Relaxed structures from a DFT study of the etch step (*Ge)2(*GeCl)GeCl + H2O(g) → (*Ge)2GeCl(OH) + *GeHCl (H2O breaking the Ge-Ge dimer bond) on Ge(100)-(2×1), with one Cl on each dimer atom

They can include metastable forms, forms that only their symmetry keeps from distorting, and reference structures, such as a clean host or a free molecule. Many lattices were held, and may come from another functional. Learned potentials proposed many of the starting structures, and made any amorphous part.

A slab (8 Cl, 56 Ge, 18 H and 1 O atoms), relaxed in r2SCAN+rVV10 with the first 32 atoms held:
83
Lattice="11.3135 0 0 0 11.3135 0 0 0 27.5" pbc="T T F"
H 3.676 0.848 6.005
H 9.331 0.846 6
H 4.809 1.98 6.005
H 10.467 1.982 6
H 0.846 3.674 6
H 6.505 3.676 6.005
H 1.982 4.811 6
H 7.637 4.809 6.005
H 3.674 6.503 6
H 9.333 6.505 6.005
H 4.811 7.639 6
H 10.465 7.637 6.005
H 0.848 9.333 6.005
H 6.503 9.331 6
H 1.98 10.465 6.005
H 7.639 10.467 6
Ge 2.828 0 6.937
Ge 8.485 0 6.937
Ge 0 2.828 6.937
Ge 5.657 2.828 6.937
Ge 2.828 5.657 6.937
Ge 8.485 5.657 6.937
Ge 0 8.485 6.937
Ge 5.657 8.485 6.937
Ge 1.414 1.414 8.351
Ge 7.071 1.414 8.351
Ge 4.243 4.243 8.351
Ge 9.899 4.243 8.351
Ge 1.414 7.071 8.351
Ge 7.071 7.071 8.351
Ge 4.243 9.899 8.351
Ge 9.899 9.899 8.351
Ge 11.302 0.011 9.762
Ge 2.829 2.831 9.756
Ge 8.515 2.793 9.762
Ge 0.011 5.647 9.755
Ge 5.63 5.687 9.755
Ge 2.843 8.472 9.771
Ge 8.462 8.502 9.759
Ge 5.672 11.307 9.779
Ge 7.065 4.241 11.068
Ge 9.898 7.084 11.11
Ge 1.417 9.904 11.13
Ge 4.251 1.429 11.154
Ge 1.422 4.233 11.194
Ge 7.066 9.888 11.247
Ge 9.91 1.393 11.256
Ge 4.252 7.085 11.258
Ge 8.494 5.614 12.442
Ge 5.663 2.903 12.518
Ge 11.283 8.513 12.513
Ge 2.851 11.293 12.531
Ge 0.058 2.813 12.657
Ge 2.795 5.659 12.653
Ge 5.678 8.478 12.742
Ge 8.471 11.295 12.707
Ge 9.9 4.285 13.918
Ge 1.489 1.358 14.045
Ge 7.012 1.492 13.984
Ge 4.229 4.229 14.037
Ge 7.207 6.97 13.998
Ge 1.355 7.131 13.994
Ge 4.193 9.936 14.113
Ge 9.942 9.864 14.104
Ge 10.821 6.127 15.238
Ge 5.162 0.549 15.295
Ge 3.356 2.323 15.312
Ge 8.411 2.973 15.287
Ge 9.049 7.917 15.301
Ge 2.237 8.987 15.298
Ge 0.548 10.811 15.32
Ge 5.66 5.686 15.407
H 7.65 3.835 16.281
Cl 4.893 7.473 16.377
Cl 9.616 1.665 16.499
O 6.013 4.752 16.887
Cl 11.22 5.417 17.24
Cl 5.734 0.079 17.326
Cl 2.844 2.888 17.327
Cl 8.497 8.32 17.353
Cl 2.131 8.374 17.38
Cl 0.491 11.175 17.455
H 6.051 5.342 17.652

A slab (8 Cl, 56 Ge, 18 H and 1 O atoms), relaxed in r2SCAN+rVV10 with the first 32 atoms held:
83
Lattice="11.3135 0 0 0 11.3135 0 0 0 27.5" pbc="T T F"
H 3.676 0.848 6.005
H 9.331 0.846 6
H 4.809 1.98 6.005
H 10.467 1.982 6
H 0.846 3.674 6
H 6.505 3.676 6.005
H 1.982 4.811 6
H 7.637 4.809 6.005
H 3.674 6.503 6
H 9.333 6.505 6.005
H 4.811 7.639 6
H 10.465 7.637 6.005
H 0.848 9.333 6.005
H 6.503 9.331 6
H 1.98 10.465 6.005
H 7.639 10.467 6
Ge 2.828 0 6.937
Ge 8.485 0 6.937
Ge 0 2.828 6.937
Ge 5.657 2.828 6.937
Ge 2.828 5.657 6.937
Ge 8.485 5.657 6.937
Ge 0 8.485 6.937
Ge 5.657 8.485 6.937
Ge 1.414 1.414 8.351
Ge 7.071 1.414 8.351
Ge 4.243 4.243 8.351
Ge 9.899 4.243 8.351
Ge 1.414 7.071 8.351
Ge 7.071 7.071 8.351
Ge 4.243 9.899 8.351
Ge 9.899 9.899 8.351
Ge 11.287 0.022 9.76
Ge 2.813 2.847 9.766
Ge 8.499 2.811 9.767
Ge 0.024 5.636 9.761
Ge 5.637 5.672 9.763
Ge 2.85 8.46 9.762
Ge 8.464 8.509 9.763
Ge 5.675 11.299 9.763
Ge 4.247 1.419 11.113
Ge 7.063 4.239 11.115
Ge 9.9 7.071 11.093
Ge 1.41 9.896 11.088
Ge 9.892 1.415 11.254
Ge 1.418 4.24 11.255
Ge 4.241 7.059 11.254
Ge 7.068 9.907 11.254
Ge 5.653 2.83 12.517
Ge 8.492 5.659 12.471
Ge 0.001 8.483 12.472
Ge 2.818 11.307 12.466
Ge 8.473 0.012 12.725
Ge 11.312 2.826 12.705
Ge 2.836 5.642 12.728
Ge 5.656 8.481 12.698
Ge 1.479 1.35 14.012
Ge 9.827 4.296 14.017
Ge 7.14 7.015 14.007
Ge 1.346 7.125 14.021
Ge 9.963 9.839 14.016
Ge 4.165 9.944 14.001
Ge 6.998 1.479 14.078
Ge 4.304 4.171 14.084
Ge 5.104 0.483 15.285
Ge 3.322 2.286 15.328
Ge 7.98 3.358 15.325
Ge 6.201 5.162 15.291
Ge 10.784 6.172 15.273
Ge 9.012 7.965 15.267
Ge 2.295 9 15.271
Ge 0.521 10.79 15.271
Cl 2.465 2.808 17.246
O 5.637 2.831 17.17
Cl 8.811 2.836 17.249
Cl 11.302 5.716 17.317
Cl 5.648 5.926 17.255
Cl 2.798 8.49 17.308
Cl 8.513 8.485 17.303
Cl 5.673 11.047 17.253
Cl 11.311 11.255 17.311
H 5.876 2.095 17.749
H 5.414 3.573 17.749

A slab (8 Cl, 56 Ge, 18 H and 1 O atoms), relaxed in r2SCAN+rVV10 with the first 32 atoms held:
83
Lattice="11.3135 0 0 0 11.3135 0 0 0 27.5" pbc="T T F"
H 3.676 0.848 6.005
H 9.331 0.846 6
H 4.809 1.98 6.005
H 10.467 1.982 6
H 0.846 3.674 6
H 6.505 3.676 6.005
H 1.982 4.811 6
H 7.637 4.809 6.005
H 3.674 6.503 6
H 9.333 6.505 6.005
H 4.811 7.639 6
H 10.465 7.637 6.005
H 0.848 9.333 6.005
H 6.503 9.331 6
H 1.98 10.465 6.005
H 7.639 10.467 6
Ge 2.828 0 6.937
Ge 8.485 0 6.937
Ge 0 2.828 6.937
Ge 5.657 2.828 6.937
Ge 2.828 5.657 6.937
Ge 8.485 5.657 6.937
Ge 0 8.485 6.937
Ge 5.657 8.485 6.937
Ge 1.414 1.414 8.351
Ge 7.071 1.414 8.351
Ge 4.243 4.243 8.351
Ge 9.899 4.243 8.351
Ge 1.414 7.071 8.351
Ge 7.071 7.071 8.351
Ge 4.243 9.899 8.351
Ge 9.899 9.899 8.351
Ge 11.293 0.02 9.762
Ge 2.811 2.846 9.763
Ge 8.502 2.811 9.764
Ge 0.022 5.635 9.761
Ge 5.635 5.678 9.762
Ge 2.845 8.467 9.764
Ge 8.469 8.501 9.764
Ge 5.678 11.291 9.761
Ge 4.242 1.41 11.102
Ge 7.065 4.243 11.105
Ge 9.902 7.065 11.105
Ge 1.411 9.899 11.105
Ge 9.897 1.414 11.251
Ge 1.414 4.239 11.252
Ge 4.239 7.069 11.253
Ge 7.072 9.896 11.251
Ge 5.653 2.825 12.484
Ge 8.486 5.651 12.483
Ge 0.001 8.479 12.483
Ge 2.828 11.311 12.483
Ge 0 2.825 12.71
Ge 2.827 5.652 12.712
Ge 5.657 8.482 12.71
Ge 8.485 11.31 12.707
Ge 1.474 1.347 14.028
Ge 7.006 1.469 14.025
Ge 4.3 4.175 14.033
Ge 9.84 4.301 14.031
Ge 7.126 7 14.028
Ge 1.352 7.127 14.032
Ge 9.962 9.835 14.025
Ge 4.182 9.959 14.028
Ge 5.132 0.52 15.288
Ge 3.343 2.303 15.29
Ge 7.959 3.345 15.273
Ge 6.176 5.127 15.29
Ge 10.79 6.175 15.293
Ge 9.003 7.958 15.273
Ge 2.309 9.001 15.284
Ge 0.523 10.785 15.284
Cl 5.66 -0.001 17.311
Cl 2.811 2.836 17.307
Cl 8.475 2.813 17.301
Cl 5.705 5.633 17.324
Cl 11.265 5.67 17.331
Cl 2.838 8.479 17.306
Cl 8.481 8.497 17.303
Cl 11.309 11.304 17.308
H 8.368 4.921 18.919
H 8.615 6.418 18.916
O 8.521 5.665 19.51

A slab (8 Cl, 56 Ge, 18 H and 1 O atoms), relaxed in r2SCAN+rVV10 with the first 32 atoms held:
83
Lattice="11.3135 0 0 0 11.3135 0 0 0 27.5" pbc="T T F"
H 3.676 0.848 6.005
H 9.331 0.846 6
H 4.809 1.98 6.005
H 10.467 1.982 6
H 0.846 3.674 6
H 6.505 3.676 6.005
H 1.982 4.811 6
H 7.637 4.809 6.005
H 3.674 6.503 6
H 9.333 6.505 6.005
H 4.811 7.639 6
H 10.465 7.637 6.005
H 0.848 9.333 6.005
H 6.503 9.331 6
H 1.98 10.465 6.005
H 7.639 10.467 6
Ge 2.828 0 6.937
Ge 8.485 0 6.937
Ge 0 2.828 6.937
Ge 5.657 2.828 6.937
Ge 2.828 5.657 6.937
Ge 8.485 5.657 6.937
Ge 0 8.485 6.937
Ge 5.657 8.485 6.937
Ge 1.414 1.414 8.351
Ge 7.071 1.414 8.351
Ge 4.243 4.243 8.351
Ge 9.899 4.243 8.351
Ge 1.414 7.071 8.351
Ge 7.071 7.071 8.351
Ge 4.243 9.899 8.351
Ge 9.899 9.899 8.351
Ge 11.297 0.016 9.761
Ge 2.823 2.849 9.764
Ge 8.506 2.807 9.763
Ge 0.01 5.648 9.757
Ge 5.634 5.68 9.771
Ge 2.848 8.465 9.768
Ge 8.464 8.49 9.763
Ge 5.664 11.306 9.758
Ge 4.255 1.43 11.131
Ge 7.073 4.24 11.107
Ge 9.885 7.056 11.127
Ge 1.414 9.898 11.111
Ge 9.902 1.411 11.245
Ge 1.441 4.278 11.218
Ge 7.033 9.873 11.216
Ge 4.24 7.075 11.271
Ge 5.69 2.839 12.525
Ge 8.476 5.623 12.521
Ge 0.004 8.47 12.489
Ge 2.841 11.308 12.491
Ge 0.054 2.851 12.64
Ge 8.461 11.258 12.637
Ge 2.825 5.669 12.738
Ge 5.644 8.49 12.74
Ge 1.487 1.392 13.984
Ge 7.017 1.368 13.99
Ge 9.94 4.293 13.991
Ge 7.141 7.011 14.046
Ge 9.922 9.827 13.981
Ge 4.305 4.18 14.053
Ge 1.36 7.17 14.084
Ge 4.141 9.952 14.088
H 7.153 4.15 15.124
Ge 8.251 3.056 15.205
Ge 0.414 10.899 15.196
Ge 5.128 0.512 15.307
Ge 3.349 2.307 15.296
Ge 10.802 6.181 15.306
Ge 9.01 7.965 15.295
Ge 2.17 9.137 15.337
Ge 5.718 5.607 15.473
Cl 4.292 7.047 16.309
O 6.346 4.985 17.02
Cl 11.127 0.186 17.175
Cl 5.67 0.004 17.33
Cl 8.654 2.658 17.261
Cl 2.825 2.862 17.315
Cl 11.31 5.641 17.329
Cl 8.448 8.489 17.312
Cl 2.275 9.016 17.501
H 5.907 5.446 17.748

A slab (8 Cl, 56 Ge, 18 H and 1 O atoms), relaxed in r2SCAN+rVV10 with the first 32 atoms held:
83
Lattice="11.3135 0 0 0 11.3135 0 0 0 27.5" pbc="T T F"
H 3.676 0.848 6.005
H 9.331 0.846 6
H 4.809 1.98 6.005
H 10.467 1.982 6
H 0.846 3.674 6
H 6.505 3.676 6.005
H 1.982 4.811 6
H 7.637 4.809 6.005
H 3.674 6.503 6
H 9.333 6.505 6.005
H 4.811 7.639 6
H 10.465 7.637 6.005
H 0.848 9.333 6.005
H 6.503 9.331 6
H 1.98 10.465 6.005
H 7.639 10.467 6
Ge 2.828 0 6.937
Ge 8.485 0 6.937
Ge 0 2.828 6.937
Ge 5.657 2.828 6.937
Ge 2.828 5.657 6.937
Ge 8.485 5.657 6.937
Ge 0 8.485 6.937
Ge 5.657 8.485 6.937
Ge 1.414 1.414 8.351
Ge 7.071 1.414 8.351
Ge 4.243 4.243 8.351
Ge 9.899 4.243 8.351
Ge 1.414 7.071 8.351
Ge 7.071 7.071 8.351
Ge 4.243 9.899 8.351
Ge 9.899 9.899 8.351
Ge 11.299 0.015 9.76
Ge 2.824 2.85 9.762
Ge 8.502 2.81 9.762
Ge 0.01 5.648 9.758
Ge 5.633 5.68 9.773
Ge 2.85 8.463 9.768
Ge 8.463 8.49 9.762
Ge 5.663 11.305 9.757
Ge 4.256 1.429 11.128
Ge 7.072 4.241 11.111
Ge 9.883 7.056 11.127
Ge 1.415 9.896 11.108
Ge 9.902 1.413 11.238
Ge 1.448 4.284 11.217
Ge 7.027 9.866 11.214
Ge 4.241 7.074 11.276
Ge 5.684 2.843 12.527
Ge 8.473 5.627 12.526
Ge 0.007 8.466 12.485
Ge 2.847 11.301 12.485
Ge 0.061 2.851 12.626
Ge 8.462 11.253 12.621
Ge 2.831 5.669 12.75
Ge 5.646 8.483 12.75
Ge 7.005 1.348 13.975
Ge 1.488 1.389 13.965
Ge 9.966 4.309 13.979
Ge 9.917 9.824 13.966
Ge 4.311 4.18 14.072
Ge 7.129 6.996 14.069
Ge 1.363 7.177 14.089
Ge 4.137 9.948 14.092
Ge 8.265 3.048 15.145
H 7.163 4.148 15.1
Ge 0.398 10.91 15.179
Ge 5.12 0.51 15.309
Ge 3.338 2.303 15.294
Ge 10.801 6.198 15.309
Ge 9.002 7.974 15.292
Ge 2.16 9.152 15.343
Ge 5.7 5.609 15.526
Cl 4.257 7.06 16.263
Cl 11.056 0.257 17.125
H 6.877 4.436 17.212
O 6.194 5.122 17.151
Cl 5.682 0.018 17.329
Cl 2.802 2.828 17.313
Cl 8.528 2.789 17.277
Cl 11.296 5.642 17.331
Cl 8.472 8.514 17.309
Cl 2.265 9.052 17.505

A slab (8 Cl, 56 Ge, 18 H and 1 O atoms), relaxed in r2SCAN+rVV10 with the first 32 atoms held:
83
Lattice="11.3135 0 0 0 11.3135 0 0 0 27.5" pbc="T T F"
H 3.676 0.848 6.005
H 9.331 0.846 6
H 4.809 1.98 6.005
H 10.467 1.982 6
H 0.846 3.674 6
H 6.505 3.676 6.005
H 1.982 4.81 6
H 7.637 4.809 6.005
H 3.674 6.503 6
H 9.333 6.505 6.005
H 4.81 7.639 6
H 10.465 7.637 6.005
H 0.848 9.333 6.005
H 6.503 9.331 6
H 1.98 10.465 6.005
H 7.639 10.467 6
Ge 2.828 0 6.937
Ge 8.485 0 6.937
Ge 0 2.828 6.937
Ge 5.657 2.828 6.937
Ge 2.828 5.657 6.937
Ge 8.485 5.657 6.937
Ge 0 8.485 6.937
Ge 5.657 8.485 6.937
Ge 1.414 1.414 8.351
Ge 7.071 1.414 8.351
Ge 4.243 4.243 8.351
Ge 9.899 4.243 8.351
Ge 1.414 7.071 8.351
Ge 7.071 7.071 8.351
Ge 4.243 9.899 8.351
Ge 9.899 9.899 8.351
Ge 11.294 0.019 9.776
Ge 2.817 2.838 9.769
Ge 8.515 2.799 9.77
Ge 0.004 5.634 9.755
Ge 5.634 5.681 9.758
Ge 2.841 8.471 9.762
Ge 8.475 8.499 9.768
Ge 5.679 11.309 9.757
Ge 4.262 1.418 11.131
Ge 7.069 4.244 11.089
Ge 9.894 7.053 11.127
Ge 1.416 9.896 11.122
Ge 1.369 4.207 11.222
Ge 4.237 7.078 11.241
Ge 7.107 9.946 11.224
Ge 9.903 1.41 11.282
Ge 5.686 2.854 12.511
Ge 8.461 5.627 12.507
Ge 0.004 8.466 12.502
Ge 2.848 11.306 12.504
Ge 2.765 5.641 12.63
Ge 5.676 8.547 12.631
Ge 8.495 0.007 12.761
Ge 11.308 2.818 12.756
Ge 4.19 4.168 13.949
Ge 7.152 7.121 13.946
Ge 1.364 7.091 14.029
Ge 4.226 9.948 14.033
Ge 1.479 1.305 14.065
Ge 7.016 1.51 14.073
Ge 9.804 4.298 14.068
Ge 10.011 9.836 14.068
Ge 5.705 5.612 15.169
Ge 5.144 0.529 15.293
Ge 3.343 2.295 15.297
Ge 10.787 6.167 15.291
Ge 9.022 7.97 15.297
Ge 2.39 8.922 15.275
Ge 0.642 10.674 15.328
Ge 8.393 2.924 15.522
Cl 9.982 1.351 15.738
O 6.874 4.423 15.925
H 6.823 4.498 16.889
H 8.323 2.998 17.046
Cl 4.953 6.39 17.018
Cl 5.701 0.051 17.329
Cl 2.888 2.901 17.32
Cl 11.251 5.597 17.326
Cl 8.416 8.417 17.322
Cl 2.731 8.55 17.37
Cl 0.434 10.878 17.48
